Relaxed surfaces of Sc8C3N (R-3m)

Miller indices refer to the conventional cell with roughly a = 6.6 Å, c = 16.4 Å. A slab's termination, or an adsorbate's site, needn't be the most stable one. Unless it was free, the lattice is the bulk crystal's, which may come from another functional.

A (0001) slab with O added as an adsorbate (6 C, 2 N, 1 O and 16 Sc atoms), relaxed in r2SCAN with the first 12 atoms held:
25
Lattice="6.6066 0 0 -3.3033 5.7215 0 0 0 22.8527" pbc="T T F"
Sc 0 0 6.242
Sc -1.624 2.877 6.296
Sc 1.624 2.877 6.296
Sc 0 5.69 6.296
C 1.651 0.953 7.393
C 4.956 0.953 7.393
C 3.303 3.815 7.393
N 0 3.814 7.457
Sc 0 1.913 8.709
Sc 3.303 1.907 8.708
Sc -1.647 4.765 8.709
Sc 1.647 4.765 8.709
Sc 0 3.814 11.602
Sc 1.7 0.982 11.699
Sc 4.906 0.982 11.699
Sc 3.303 3.758 11.699
C 0 1.881 12.892
N 3.303 1.907 12.857
C -1.674 4.781 12.892
C 1.674 4.781 12.892
Sc 0 0 14.039
Sc -1.552 2.918 14.174
Sc 1.551 2.919 14.175
Sc 0 5.606 14.175
O -0.001 3.814 15.115

A (0001) slab (6 C, 2 N and 16 Sc atoms), relaxed in RPBE:
24
Lattice="6.6661 0 0 -3.333 5.773 0 0 0 22.9253" pbc="T T F"
Sc 0 0 7.494
Sc -1.643 2.9 7.545
Sc 1.643 2.9 7.545
Sc 0 5.745 7.545
C 1.666 0.962 8.649
C 5 0.962 8.649
C 3.333 3.85 8.649
N 0 3.849 8.704
Sc 0 1.927 9.973
Sc 3.333 1.924 9.974
Sc -1.664 4.81 9.973
Sc 1.664 4.81 9.973
Sc 1.669 0.963 12.953
Sc 4.998 0.963 12.953
Sc 0 3.849 12.952
Sc 3.333 3.846 12.953
N 3.333 1.924 14.221
C 0 1.923 14.276
C -1.667 4.811 14.276
C 1.667 4.811 14.276
Sc 0 0 15.431
Sc 3.333 0.028 15.38
Sc 1.691 2.873 15.38
Sc 4.976 2.873 15.38

A (0001) slab with H added as an adsorbate (6 C, 1 H, 2 N and 16 Sc atoms), relaxed in RPBE with the first 12 atoms held:
25
Lattice="6.6661 0 0 -3.333 5.773 0 0 0 22.9253" pbc="T T F"
Sc 0 0 6.244
Sc -1.643 2.9 6.295
Sc 1.643 2.9 6.295
Sc 0 5.745 6.295
C 1.666 0.962 7.399
C 5 0.962 7.399
C 3.333 3.85 7.399
N 0 3.849 7.454
Sc 0 1.927 8.723
Sc 3.333 1.924 8.724
Sc -1.664 4.81 8.723
Sc 1.664 4.81 8.723
Sc 4.999 0.945 11.726
Sc 1.669 0.963 11.687
Sc 0.016 3.858 11.714
Sc 3.318 3.857 11.726
C -0.008 1.932 12.987
N 3.34 1.928 12.972
C -1.664 4.8 12.987
C 1.672 4.814 13.054
Sc 4.982 2.877 14.109
Sc 0.055 0.032 14.209
Sc 3.287 0.042 14.165
Sc 1.68 2.826 14.165
H 1.705 0.985 15.218

A (0001) slab with H added as an adsorbate (6 C, 1 H, 2 N and 16 Sc atoms), relaxed in RPBE with the first 12 atoms held:
25
Lattice="6.6661 0 0 -3.333 5.773 0 0 0 22.9253" pbc="T T F"
Sc 0 0 6.244
Sc -1.643 2.9 6.295
Sc 1.643 2.9 6.295
Sc 0 5.745 6.295
C 1.666 0.962 7.399
C 5 0.962 7.399
C 3.333 3.85 7.399
N 0 3.849 7.454
Sc 0 1.927 8.723
Sc 3.333 1.924 8.724
Sc -1.664 4.81 8.723
Sc 1.664 4.81 8.723
Sc 1.663 0.961 11.703
Sc 5.002 0.961 11.703
Sc 0 3.849 11.738
Sc 3.333 3.852 11.703
N 3.333 1.925 12.83
C 0 1.922 13.047
C -1.669 4.812 13.048
C 1.669 4.813 13.047
Sc 3.333 0.09 14.141
Sc 1.744 2.842 14.142
Sc 4.922 2.842 14.141
Sc 0 0 14.18
H 3.333 1.924 15.368

A (0001) slab with OH added as an adsorbate (6 C, 1 H, 2 N, 1 O and 16 Sc atoms), relaxed in RPBE with the first 12 atoms held:
26
Lattice="6.6661 0 0 -3.333 5.773 0 0 0 22.9253" pbc="T T F"
Sc 0 0 6.244
Sc -1.643 2.9 6.295
Sc 1.643 2.9 6.295
Sc 0 5.745 6.295
C 1.666 0.962 7.399
C 5 0.962 7.399
C 3.333 3.85 7.399
N 0 3.849 7.454
Sc 0 1.927 8.723
Sc 3.333 1.924 8.724
Sc -1.664 4.81 8.723
Sc 1.664 4.81 8.723
Sc 1.696 0.979 11.741
Sc 4.971 0.979 11.741
Sc 0.001 3.848 11.678
Sc 3.334 3.815 11.741
C 0.001 1.922 12.988
N 3.334 1.924 12.979
C -1.668 4.811 12.988
C 1.669 4.811 12.988
Sc 0.001 0 14.143
Sc -1.623 2.911 14.202
Sc 1.624 2.911 14.202
Sc 0.001 5.723 14.202
O 0.001 3.848 15.46
H 0.001 3.848 16.429

A (0001) slab with OH added as an adsorbate (6 C, 1 H, 2 N, 1 O and 16 Sc atoms), relaxed in RPBE with the first 12 atoms held:
26
Lattice="6.6661 0 0 -3.333 5.773 0 0 0 22.9253" pbc="T T F"
Sc 0 0 6.244
Sc -1.643 2.9 6.295
Sc 1.643 2.9 6.295
Sc 0 5.745 6.295
C 1.666 0.962 7.399
C 5 0.962 7.399
C 3.333 3.85 7.399
N 0 3.849 7.454
Sc 0 1.927 8.723
Sc 3.333 1.924 8.724
Sc -1.664 4.81 8.723
Sc 1.664 4.81 8.723
Sc 1.669 0.964 11.706
Sc 4.997 0.964 11.706
Sc 0 3.849 11.733
Sc 3.333 3.846 11.706
N 3.333 1.925 12.851
C 0 1.92 13.053
C -1.671 4.813 13.053
C 1.67 4.813 13.053
Sc 0 0 14.15
Sc 3.333 0.063 14.157
Sc 1.721 2.855 14.158
Sc 4.945 2.855 14.157
O 3.333 1.925 15.485
H 3.332 1.925 16.456

A (02-21) slab (12 C, 4 N and 32 Sc atoms), relaxed in r2SCAN:
48
Lattice="6.6066 0 0 -3.3033 11.0735 0 0 0 24.8221" pbc="T T F"
Sc 0 9.821 7.484
Sc 3.303 9.842 7.541
Sc 1.682 4.278 7.551
Sc 4.924 4.278 7.551
C 0 3.084 8.177
C -1.638 8.636 8.233
C 1.638 8.636 8.233
N 3.303 3.106 8.263
Sc 1.668 1.658 8.906
Sc 4.938 1.658 8.906
Sc 0 7.192 8.925
Sc 3.303 7.181 8.872
Sc 0 3.922 10.292
Sc 3.303 3.913 10.332
Sc -1.641 9.433 10.311
Sc 1.641 9.433 10.311
C 1.647 2.516 10.993
C 4.959 2.516 10.993
C 3.303 8.049 10.99
N 0 8.053 11.005
Sc 0 1.147 11.737
Sc 3.303 1.132 11.741
Sc -1.641 6.689 11.738
Sc 1.641 6.689 11.738
Sc 1.641 3.399 13.084
Sc 4.966 3.399 13.084
Sc 0 8.942 13.086
Sc 3.303 8.956 13.081
N 0 2.035 13.818
C 3.303 2.039 13.833
C -1.647 7.572 13.83
C 1.647 7.572 13.83
Sc 1.641 0.655 14.511
Sc 4.966 0.655 14.511
Sc 0 6.167 14.53
Sc 3.303 6.175 14.49
Sc 0 2.896 15.897
Sc -1.668 8.43 15.916
Sc 1.668 8.43 15.916
Sc 3.303 2.907 15.95
C 1.638 1.452 16.589
C 4.969 1.452 16.589
C 0 7.005 16.645
N 3.303 6.983 16.559
Sc 3.303 0.246 17.281
Sc 0 0.268 17.338
Sc -1.682 5.811 17.272
Sc 1.682 5.811 17.272

A (13-44) slab (21 C, 7 N and 56 Sc atoms), relaxed in r2SCAN with the first 36 atoms held:
84
Lattice="9.3778 0 0 -0.1383 14.8597 0 0 0 26.0988" pbc="T T F"
Sc 7.083 1.415 11.156
N 9.343 1.512 11.204
Sc 6.996 8.859 11.162
C 9.274 8.942 11.204
Sc 2.174 9.025 11.245
Sc 2.225 1.609 11.252
Sc 4.68 6.618 11.888
C 6.947 6.717 11.943
Sc 4.611 14.043 11.898
C 6.878 14.147 11.943
Sc 9.214 6.816 11.998
Sc 9.145 14.251 11.989
Sc 2.342 4.409 12.642
Sc 2.291 11.826 12.635
C 4.62 4.493 12.683
Sc 6.898 4.576 12.724
N 4.551 11.922 12.683
Sc 6.81 12.019 12.731
Sc 0.025 2.169 13.368
C 2.293 2.268 13.423
Sc -0.044 9.594 13.377
C 2.223 9.698 13.423
Sc 4.56 2.367 13.478
Sc 4.491 9.802 13.468
Sc 7.014 7.376 14.115
Sc 6.927 14.82 14.121
C 9.343 0.043 14.162
Sc 2.243 0.126 14.204
N 9.274 7.473 14.162
Sc 2.156 7.57 14.21
Sc 4.611 12.579 14.847
Sc 4.68 5.145 14.857
C 6.947 5.249 14.902
Sc 9.214 5.352 14.948
C 6.878 12.678 14.902
Sc 9.145 12.777 14.957
Sc 0.204 4.889 7.429
C 2.356 4.981 7.645
Sc 4.471 5.081 7.616
Sc 7.122 2.792 8.201
C 9.324 2.949 8.312
Sc 2.245 2.944 8.358
Sc 4.787 0.613 9.003
Sc 4.831 8 8.984
C 7.004 0.782 9.05
Sc 9.266 0.835 9.096
C 6.939 8.032 9.131
Sc 9.075 8.151 9.11
Sc 2.359 5.817 9.637
N 4.636 5.951 9.575
Sc 2.312 13.262 9.675
Sc 6.908 5.978 9.758
C 4.52 13.422 9.79
Sc 6.797 13.493 9.782
Sc 0.028 3.621 10.436
C 2.29 3.712 10.492
Sc 4.571 3.797 10.506
C 2.198 11.248 10.535
Sc -0.004 11.13 10.577
Sc 4.463 11.302 10.561
N 4.671 2.899 15.547
Sc 6.824 3.075 15.542
Sc 2.406 2.89 15.56
Sc 2.26 10.406 15.606
C 4.555 10.478 15.606
Sc 6.841 10.558 15.664
Sc 0.048 0.691 16.289
Sc -0.076 8.208 16.339
C 2.327 0.765 16.354
Sc 4.527 0.919 16.382
Sc 4.509 8.39 16.477
C 2.226 8.237 16.561
Sc 7.125 6.043 17.025
C 9.237 6.152 16.951
Sc 6.977 13.379 17.014
N 9.238 13.42 17.05
Sc 2.036 13.576 17.095
Sc 1.975 6.146 17.168
Sc 4.62 11.299 17.681
C 6.906 11.271 17.839
Sc 9.095 11.412 17.85
N 4.523 9.339 18.427
Sc 2.464 9.152 18.512
Sc 6.598 9.328 18.662

A (13-44) slab (21 C, 7 N and 56 Sc atoms), relaxed in r2SCAN with the first 30 atoms held:
84
Lattice="9.3778 0 0 -0.1383 14.8597 0 0 0 25.3567" pbc="T T F"
Sc 7.014 7.376 11.146
C 9.343 0.043 11.194
Sc 2.243 0.126 11.235
N 9.274 7.473 11.194
Sc 2.156 7.57 11.242
Sc 6.927 14.82 11.153
Sc 4.68 5.145 11.888
C 6.947 5.249 11.934
Sc 4.611 12.579 11.879
C 6.878 12.678 11.934
Sc 9.214 5.352 11.98
Sc 9.145 12.777 11.989
Sc 2.36 2.927 12.626
Sc 2.273 10.371 12.632
N 4.62 3.024 12.674
Sc 6.88 3.121 12.722
C 4.551 10.454 12.674
Sc 6.829 10.537 12.715
Sc 0.025 0.696 13.368
C 2.293 0.799 13.413
Sc -0.044 8.13 13.358
C 2.223 8.229 13.413
Sc 4.56 0.903 13.459
Sc 4.491 8.328 13.468
Sc 6.996 5.921 14.112
Sc 6.945 13.338 14.105
C 9.274 6.004 14.153
Sc 2.174 6.088 14.194
N 9.205 13.434 14.153
Sc 2.087 13.531 14.201
Sc 0.161 3.342 7.426
C 2.275 3.428 7.605
Sc 4.424 3.584 7.576
Sc 7.181 8.671 8.116
Sc 7.125 1.356 8.271
N 9.307 1.473 8.325
Sc 2.052 8.867 8.303
Sc 2.218 1.457 8.396
C -0.064 8.723 8.372
Sc 4.712 6.654 9.047
C 6.915 6.768 9.036
Sc 4.651 14.023 8.99
C 6.844 14.173 9.003
Sc 9.216 6.734 9.123
Sc 9.107 14.237 9.077
Sc 2.326 4.373 9.597
C 4.618 4.495 9.563
Sc 6.896 4.591 9.686
Sc 2.339 11.901 9.77
N 4.506 12.05 9.805
Sc 6.776 12.049 9.791
Sc -0.057 9.608 10.349
C 2.239 9.764 10.301
Sc 0.024 2.182 10.447
Sc 4.508 9.862 10.444
C 2.295 2.258 10.494
Sc 4.573 2.347 10.503
Sc 4.671 3.633 14.906
Sc 4.591 11.13 14.851
C 6.879 11.221 14.862
Sc 9.142 11.297 14.922
Sc 9.238 3.884 14.979
C 6.954 3.731 15.05
Sc 2.387 1.425 15.586
C 4.668 1.461 15.563
Sc 6.861 1.565 15.601
Sc 2.292 8.887 15.635
Sc 6.811 9.098 15.711
N 4.546 8.948 15.77
Sc -0.034 6.776 16.222
Sc 4.456 6.822 16.299
Sc -0.087 14.082 16.273
C 2.169 14.13 16.313
C 2.268 6.716 16.355
Sc 4.384 14.298 16.377
Sc 7.183 4.62 17.01
N 9.243 4.808 16.951
Sc 6.922 11.972 16.996
C 9.225 11.973 17.04
Sc 2.055 12.106 17.14
Sc 1.943 4.8 17.185
Sc 4.701 9.824 17.73
C 6.815 9.935 17.71
Sc 8.968 10.034 17.922

A (10-14) slab (12 C, 4 N and 32 Sc atoms), relaxed in r2SCAN with the first 24 atoms held:
48
Lattice="6.6066 0 0 0 9.3778 0 0 0 29.6679" pbc="T T F"
Sc 0 7.134 12.235
Sc 3.303 7.153 12.22
C 0 0.035 12.328
N 3.303 0.035 12.328
Sc 0 2.313 12.421
Sc 3.303 2.294 12.436
Sc 1.657 0.094 13.879
Sc 4.95 0.094 13.879
C 1.652 2.362 13.992
C 4.955 2.362 13.992
Sc 1.646 4.629 14.105
Sc 4.96 4.629 14.105
Sc 0 2.429 15.548
Sc 3.303 2.411 15.563
N 0 4.689 15.656
C 3.303 4.689 15.656
Sc 3.303 6.967 15.749
Sc 0 6.949 15.764
Sc 1.646 4.749 17.206
Sc 4.96 4.749 17.206
C 1.652 7.016 17.319
C 4.955 7.016 17.319
Sc 1.657 9.283 17.433
Sc 4.95 9.283 17.433
Sc 1.633 3.05 8.942
Sc 4.973 3.05 8.942
Sc 0 6.565 9.198
Sc 3.303 6.65 9.171
N 0 4.353 9.409
C 3.303 4.37 9.365
C 1.651 7.044 10.563
C 4.956 7.044 10.563
Sc 1.655 9.341 10.777
Sc 4.952 9.341 10.777
Sc 1.661 4.843 10.988
Sc 4.946 4.843 10.988
Sc 3.303 2.116 18.809
Sc 0 7.075 18.879
Sc 3.303 7.098 18.86
Sc 0 2.353 18.954
C 0 9.369 19.04
N 3.303 9.343 19.055
Sc 1.628 0.205 20.508
Sc 4.979 0.205 20.508
C 1.662 2.438 20.521
C 4.944 2.438 20.521
Sc 3.303 3.81 20.916
Sc 0 2.698 21.842

A (11-26) slab (15 C, 5 N and 40 Sc atoms), relaxed in r2SCAN with the first 24 atoms held:
60
Lattice="9.3778 0 0 -4.6543 10.4536 0 0 0 26.2761" pbc="T T F"
Sc 7.105 1.076 11.48
Sc 4.767 6.291 11.462
C 4.827 1.105 11.568
C 2.5 6.332 11.568
Sc 2.549 1.135 11.656
Sc 0.233 6.373 11.674
Sc 4.767 3.17 12.51
Sc 2.433 8.393 12.517
C 2.5 3.201 12.619
N 0.173 8.428 12.619
Sc 0.233 3.232 12.728
Sc -2.087 8.462 12.722
Sc 4.767 0.028 13.565
Sc 2.451 5.267 13.583
C 2.5 0.069 13.671
C 0.173 5.296 13.671
Sc 0.233 0.11 13.777
Sc -2.105 5.326 13.759
Sc 2.433 2.13 14.62
Sc 0.113 7.36 14.613
N 0.173 2.165 14.722
C -2.154 7.391 14.722
Sc 7.291 2.199 14.825
Sc 4.956 7.422 14.831
Sc 7.163 3.397 7.537
Sc 4.901 8.714 7.614
C 6.916 5.202 8.525
Sc 7.195 0.046 8.566
Sc 4.837 5.286 8.59
N 4.604 10.45 8.594
Sc 0.101 1.918 9.286
C 7.212 2.173 9.335
Sc -2.206 7.18 9.276
C 4.869 7.428 9.342
Sc 4.887 2.237 9.599
Sc 2.54 7.428 9.562
Sc 7.114 4.199 10.443
N 4.793 4.217 10.516
C 2.447 9.445 10.505
Sc 4.766 9.418 10.483
Sc 2.538 4.252 10.671
Sc 0.195 9.465 10.694
Sc 0.143 4.229 15.611
Sc -2.179 9.477 15.639
Sc 4.94 4.317 15.846
C 7.279 4.272 15.792
C 4.929 9.512 15.792
Sc 2.584 9.513 15.872
Sc 0.1 1.055 16.698
Sc -2.189 6.286 16.699
N 4.841 6.311 16.888
C 7.185 1.093 16.968
Sc 4.877 1.369 17.021
Sc 2.561 6.526 16.974
Sc 4.89 8.398 17.721
Sc 7.192 3.228 17.771
C 5.096 3.355 17.788
C 2.812 8.459 17.801
Sc 4.862 5.206 18.69
Sc 2.54 10.301 18.748

A (10-10) slab (18 C, 6 N and 48 Sc atoms), relaxed in r2SCAN with the first 36 atoms held:
72
Lattice="6.6066 0 0 0 16.3621 0 0 0 27.2996" pbc="T T F"
Sc 0 3.976 11.27
Sc 3.303 3.954 11.264
N 0 8.181 11.27
C 3.303 8.181 11.27
Sc 0 12.386 11.27
Sc 3.303 12.409 11.276
C 1.652 2.727 12.224
C 4.955 2.727 12.224
Sc 1.646 6.955 12.221
Sc 4.96 6.955 12.221
Sc 1.657 14.862 12.227
Sc 4.95 14.862 12.227
Sc 0 1.501 13.184
Sc 3.303 1.478 13.178
Sc 0 9.408 13.171
Sc 3.303 9.43 13.178
C 0 13.635 13.178
N 3.303 13.635 13.178
Sc 1.646 3.954 14.134
Sc 4.96 3.954 14.134
C 1.652 8.181 14.131
C 4.955 8.181 14.131
Sc 1.657 12.409 14.128
Sc 4.95 12.409 14.128
N 0 2.727 15.085
C 3.303 2.727 15.085
Sc 0 6.932 15.085
Sc 3.303 6.955 15.091
Sc 0 14.884 15.085
Sc 3.303 14.862 15.079
Sc 1.646 1.501 16.035
Sc 4.96 1.501 16.035
Sc 1.657 9.408 16.041
Sc 4.95 9.408 16.041
C 1.652 13.635 16.038
C 4.955 13.635 16.038
Sc 0 9.637 7.723
Sc 3.303 9.658 7.781
Sc 1.674 3.889 8.513
Sc 4.932 3.889 8.513
C 1.637 8.477 8.461
C 4.97 8.477 8.461
C 0 2.807 9.336
Sc 0 7.073 9.303
Sc 3.303 7.058 9.269
N 3.303 2.833 9.393
Sc 0 14.726 9.414
Sc 3.303 14.702 9.366
Sc 1.661 1.511 10.292
Sc 4.945 1.511 10.292
C 1.664 13.727 10.353
C 4.942 13.727 10.353
Sc 1.638 9.449 10.455
Sc 4.969 9.449 10.455
Sc 0 12.342 16.837
N 3.303 8.081 16.942
Sc 3.303 12.338 16.877
Sc 0 3.938 17.005
C 0 8.088 17.005
Sc 3.303 3.958 17.051
C 1.639 2.625 17.933
C 4.968 2.625 17.933
Sc 1.683 7.105 17.888
Sc 4.924 7.105 17.888
Sc 1.639 14.733 18.013
Sc 4.968 14.733 18.013
Sc 3.303 1.54 18.812
Sc 0 1.55 18.847
N 0 13.309 18.822
C 3.303 13.355 18.906
Sc 1.631 12.183 19.52
Sc 4.976 12.183 19.52

A (10-14) slab (24 C, 8 N and 64 Sc atoms), relaxed in r2SCAN:
96
Lattice="6.6066 0 0 0 18.7555 0 0 0 28.2102" pbc="T T F"
Sc 3.303 16.437 7.52
Sc 0 6.948 7.6
Sc 3.303 7.073 7.615
C 3.303 14.424 7.633
Sc 0 16.376 7.611
N 0 5.002 7.816
Sc 1.614 4.735 8.925
Sc 4.992 4.735 8.925
Sc 1.716 14.113 8.885
Sc 4.891 14.113 8.885
C 1.693 7.129 9.029
C 4.913 7.129 9.029
C 1.623 16.593 8.998
C 4.984 16.593 8.998
Sc 1.652 0.039 9.285
Sc 4.954 0.039 9.285
Sc 1.672 9.382 9.274
Sc 4.934 9.382 9.274
Sc 0 16.515 10.63
Sc 3.303 16.528 10.594
C 0 0.069 10.734
N 3.303 0.066 10.741
Sc 0 7.127 10.661
Sc 3.303 7.133 10.676
C 0 9.416 10.727
N 3.303 9.419 10.742
Sc 0 2.338 10.947
Sc 0 11.692 10.907
Sc 3.303 11.671 10.941
Sc 3.303 2.317 10.954
Sc 1.659 0.092 12.349
Sc 4.947 0.092 12.349
Sc 1.656 9.456 12.339
Sc 4.951 9.456 12.339
C 1.647 2.352 12.486
C 4.96 2.352 12.486
C 1.65 11.724 12.457
C 4.957 11.724 12.457
Sc 1.643 13.995 12.548
Sc 4.964 13.995 12.548
Sc 1.645 4.626 12.573
Sc 4.961 4.626 12.573
Sc 0 2.432 14.045
Sc 0 11.798 14.015
Sc 3.303 11.783 14.03
Sc 3.303 2.41 14.054
N 0 4.692 14.121
C 3.303 4.69 14.121
N 0 14.063 14.089
C 3.303 14.065 14.089
Sc 0 6.957 14.195
Sc 3.303 6.973 14.18
Sc 0 16.324 14.165
Sc 3.303 16.346 14.156
Sc 1.645 14.129 15.637
Sc 4.961 14.129 15.637
Sc 1.643 4.761 15.662
Sc 4.964 4.761 15.662
C 1.647 16.404 15.725
C 4.96 16.404 15.725
C 1.65 7.031 15.753
C 4.957 7.031 15.753
Sc 1.656 9.299 15.871
Sc 4.951 9.299 15.871
Sc 1.659 18.664 15.862
Sc 4.947 18.664 15.862
Sc 0 7.064 17.303
Sc 3.303 7.085 17.269
Sc 0 16.417 17.263
Sc 3.303 16.438 17.256
C 0 9.34 17.484
N 3.303 9.336 17.468
Sc 0 11.629 17.549
Sc 3.303 11.622 17.534
C 0 18.687 17.476
N 3.303 18.689 17.469
Sc 0 2.241 17.58
Sc 3.303 2.228 17.616
Sc 1.672 9.373 18.936
Sc 4.934 9.373 18.936
Sc 1.652 18.716 18.925
Sc 4.954 18.716 18.925
C 1.623 2.162 19.212
C 4.984 2.162 19.212
C 1.693 11.626 19.181
C 4.913 11.626 19.181
Sc 1.716 4.643 19.326
Sc 4.891 4.643 19.326
Sc 1.614 14.02 19.285
Sc 4.992 14.02 19.285
N 0 13.753 20.394
Sc 0 2.379 20.599
C 3.303 4.332 20.577
Sc 3.303 11.682 20.596
Sc 0 11.808 20.61
Sc 3.303 2.319 20.69

A (20-25) slab (15 C, 5 N and 40 Sc atoms), relaxed in r2SCAN with the first 32 atoms held:
60
Lattice="6.6066 0 0 -3.3033 14.4885 0 0 0 28.732" pbc="T T F"
Sc 0 6.738 11.768
Sc 3.303 6.759 11.758
Sc -1.646 13.988 11.775
Sc 1.646 13.988 11.775
Sc 1.646 4.266 12.667
Sc 4.96 4.266 12.667
Sc 0 11.516 12.674
Sc 3.303 11.495 12.684
C 1.652 6.446 13.298
C 4.955 6.446 13.298
N 0 13.691 13.298
C 3.303 13.691 13.298
Sc 0 1.398 13.911
Sc 3.303 1.377 13.922
Sc -1.657 8.627 13.929
Sc 1.657 8.627 13.929
Sc 0 6.133 14.838
Sc 3.303 6.155 14.827
Sc -1.646 13.393 14.821
Sc 1.646 13.393 14.821
C 1.652 1.085 15.452
C 4.955 1.085 15.452
C 0 8.329 15.452
N 3.303 8.329 15.452
Sc 1.646 3.266 16.082
Sc 4.96 3.266 16.082
Sc 0 10.525 16.065
Sc 3.303 10.504 16.076
Sc 0 0.793 16.981
Sc 3.303 0.772 16.992
Sc -1.657 8.031 16.974
Sc 1.657 8.031 16.974
Sc 3.303 2.571 7.74
Sc 0 1.31 8.375
C 1.641 2.518 9.099
C 4.966 2.518 9.099
Sc 1.68 4.683 9.616
Sc 4.926 4.683 9.616
Sc 3.303 11.936 9.746
Sc 0 12.33 9.725
Sc 3.303 2.218 10.631
Sc 0 2.449 10.834
C 3.303 4.542 11.091
N 0 4.587 11.095
C -1.639 11.921 11.065
C 1.639 11.921 11.065
N 0 2.815 17.685
C 3.303 2.879 17.695
C -1.651 10.216 17.709
C 1.651 10.216 17.709
Sc -1.659 12.466 17.779
Sc 1.659 12.466 17.779
Sc 1.639 2.554 19.01
Sc 4.968 2.554 19.01
Sc 0 10.411 19.146
Sc 3.303 10.329 19.159
N 0 12.619 19.398
C 3.303 12.596 19.438
Sc -1.629 13.779 20.171
Sc 1.629 13.779 20.171

A (13-41) slab (21 C, 7 N and 56 Sc atoms), relaxed in r2SCAN with the first 32 atoms held:
84
Lattice="11.4713 0 0 2.0155 11.3786 0 0 0 25.9867" pbc="T T F"
N 1.931 1.633 11.015
C 2.938 7.322 11.015
Sc 9.542 5.092 11.401
Sc 3.93 5.31 11.421
Sc 10.553 10.78 11.391
Sc 4.943 11.022 11.422
C 10.548 3.097 11.805
C 11.556 8.787 11.805
Sc 5.695 0.885 12.189
Sc 11.555 1.103 12.209
Sc 6.697 6.552 12.188
Sc 12.559 6.793 12.219
N 7.695 4.562 12.595
C 8.702 10.251 12.595
Sc 2.83 2.331 12.97
Sc 8.692 2.572 13.001
Sc 3.835 8.021 12.981
Sc 9.694 8.239 13.001
C 3.833 0.337 13.384
C 4.841 6.026 13.384
Sc 11.459 3.814 13.768
Sc 5.847 4.032 13.788
Sc 12.461 9.48 13.768
Sc 6.852 9.722 13.798
C 0.979 1.801 14.174
N 1.987 7.491 14.174
Sc 8.594 5.26 14.55
Sc 2.984 5.501 14.581
Sc 9.599 10.95 14.56
Sc 3.986 11.167 14.58
C 9.597 3.266 14.964
C 10.605 8.955 14.964
Sc 1.77 3.158 7.422
Sc 2.801 8.824 7.476
C 2.724 1.391 8.055
N 3.678 7.096 8.093
Sc 10.453 4.806 8.26
Sc 4.646 5.293 8.282
Sc 11.403 10.475 8.274
Sc 5.718 10.906 8.262
C 12.485 8.652 8.632
C 11.512 2.968 8.673
Sc 6.692 0.643 9.132
Sc 0.938 0.882 9.123
Sc 7.678 6.39 9.108
Sc 1.914 6.576 9.128
C 8.688 4.482 9.458
N 9.727 10.147 9.489
Sc 3.732 2.157 9.802
Sc 9.621 2.408 9.814
Sc 4.734 7.868 9.804
Sc 10.63 8.107 9.863
C 4.806 0.133 10.071
C 5.79 5.842 10.061
Sc 0.931 3.604 10.621
Sc 6.812 3.868 10.611
Sc 1.934 9.331 10.62
Sc 7.836 9.538 10.606
Sc 10.597 1.269 15.338
Sc 4.719 1.036 15.36
Sc 5.724 6.737 15.389
Sc 11.617 6.976 15.356
C 6.741 4.746 15.902
N 7.727 10.442 15.876
Sc 1.885 2.483 16.136
Sc 2.893 8.182 16.117
Sc 7.797 2.711 16.207
Sc 8.776 8.438 16.177
C 3.823 6.131 16.524
C 2.844 0.444 16.56
Sc 4.839 4.196 16.834
Sc 5.867 9.914 16.845
Sc 10.626 3.995 16.874
Sc 11.589 9.726 16.906
N 11.517 1.923 17.265
C 12.497 7.625 17.307
Sc 8.791 11.083 17.64
Sc 1.065 0.102 17.691
Sc 7.855 5.334 17.693
Sc 2.109 5.81 17.762
C 9.745 9.223 17.94
C 8.867 3.461 17.969
Sc 9.857 1.692 18.505
Sc 10.735 7.43 18.516

A (21-37) slab (21 C, 7 N and 56 Sc atoms), relaxed in r2SCAN with the first 38 atoms held:
84
Lattice="11.4713 0 0 1.8459 11.3218 0 0 0 28.2187" pbc="T T F"
C 11.443 2.925 11.738
C 6.63 8.585 11.738
Sc 6.739 0.744 12.046
Sc 1.929 6.414 12.041
Sc 0.877 0.902 12.231
Sc 7.541 6.55 12.212
C 2.825 4.387 12.531
N 9.484 10.048 12.531
Sc 4.774 7.872 12.832
Sc 9.581 2.224 12.851
Sc 3.722 2.36 13.022
Sc 10.383 8.029 13.017
C 10.492 0.188 13.325
C 5.679 5.849 13.325
Sc 0.975 3.669 13.633
Sc 7.637 9.339 13.628
Sc 6.584 3.827 13.818
Sc 1.778 9.475 13.799
N 1.874 1.651 14.119
C 8.533 7.312 14.119
Sc 3.817 5.148 14.438
Sc 10.481 10.796 14.419
Sc 9.429 5.284 14.61
Sc 4.619 10.954 14.604
C 4.728 3.113 14.912
C 11.386 8.774 14.912
Sc 11.498 0.941 15.215
Sc 6.682 6.594 15.22
Sc 5.639 1.077 15.387
Sc 12.292 6.751 15.406
N 7.582 4.575 15.706
C 2.769 10.236 15.706
Sc 2.871 2.399 16.007
Sc 9.524 8.073 16.025
Sc 8.481 2.557 16.192
Sc 3.665 8.209 16.197
C 3.777 0.377 16.5
C 10.435 6.038 16.5
Sc 11.127 4.85 8.408
Sc 2.759 10.404 8.44
C 1.995 8.49 8.897
Sc 2.752 6.53 9.111
Sc 7.559 0.433 9.151
Sc 3.951 0.661 9.237
N 9.683 4.038 9.527
Sc 11.563 7.901 9.641
C 4.556 10.215 9.637
Sc 10.504 2.135 9.889
Sc 5.501 8.119 9.882
C 12.311 5.73 9.995
C 7.589 11.288 10.181
Sc 7.84 3.543 10.317
Sc 1.82 3.653 10.62
Sc 8.501 9.292 10.723
C 8.531 1.475 10.8
Sc 2.857 9.121 10.826
N 3.828 7.131 10.926
Sc 10.53 4.964 11.289
Sc 4.691 5.119 11.437
Sc 11.324 10.732 11.435
Sc 5.724 10.598 11.553
Sc 6.528 9.696 16.646
Sc 5.714 3.865 16.786
Sc 12.385 9.554 16.796
Sc 11.381 3.988 17.018
C 6.573 1.864 17.329
N 1.877 7.521 17.424
Sc 9.401 11.161 17.371
Sc 8.603 5.299 17.585
Sc 3.77 10.992 17.553
Sc 2.604 5.469 17.916
C 4.687 8.958 18.076
C 9.543 3.234 18.261
Sc 11.381 6.874 18.347
Sc 4.928 0.783 18.357
Sc 10.281 1.048 18.583
N 7.686 10.023 18.555
C 12.211 4.981 18.805
Sc 6.511 8.227 18.9
Sc 2.843 8.493 19.047
Sc 7.657 2.401 19.182
C 8.39 0.395 19.34
Sc 9.437 9.809 19.706
Sc 10.648 4.171 19.9
